Relaxed structures from a DFT study of the gas-phase oxidative addition Ru(chd)(CO)2 + SiH2Cl2 → Ru(SiH2Cl)(chd)Cl(CO)2; chd: 1,3-cyclohexadiene

They can include metastable forms and fragments. Learned potentials proposed many of the starting structures.

A free molecule (8 C, 2 Cl, 10 H, 2 O, 1 Ru and 1 Si atoms, singlet), relaxed in ωB97X-D3(BJ):
24
pbc="F F F"
Ru 0.784 0.238 -0.623
C -0.952 1.727 -0.167
H -0.85 2.592 -0.824
C -1.432 0.462 -0.735
H -1.715 0.419 -1.787
C -1.372 -0.673 0.044
H -1.599 -1.639 -0.417
C -1.453 -0.592 1.555
H -2.528 -0.657 1.798
H -0.995 -1.481 2.011
C -0.854 0.704 2.148
H -1.592 1.187 2.812
H 0.01 0.482 2.793
C -0.465 1.734 1.112
H 0.048 2.631 1.474
C 2.564 0.827 -0.83
O 3.636 1.179 -0.981
C 1.318 -0.803 0.835
O 1.697 -1.441 1.704
Cl 0.618 1.167 -2.858
Si 1.208 -1.526 -2.092
H 2.391 -1.374 -2.965
H -0.007 -1.808 -2.894
Cl 1.54 -3.355 -1.111
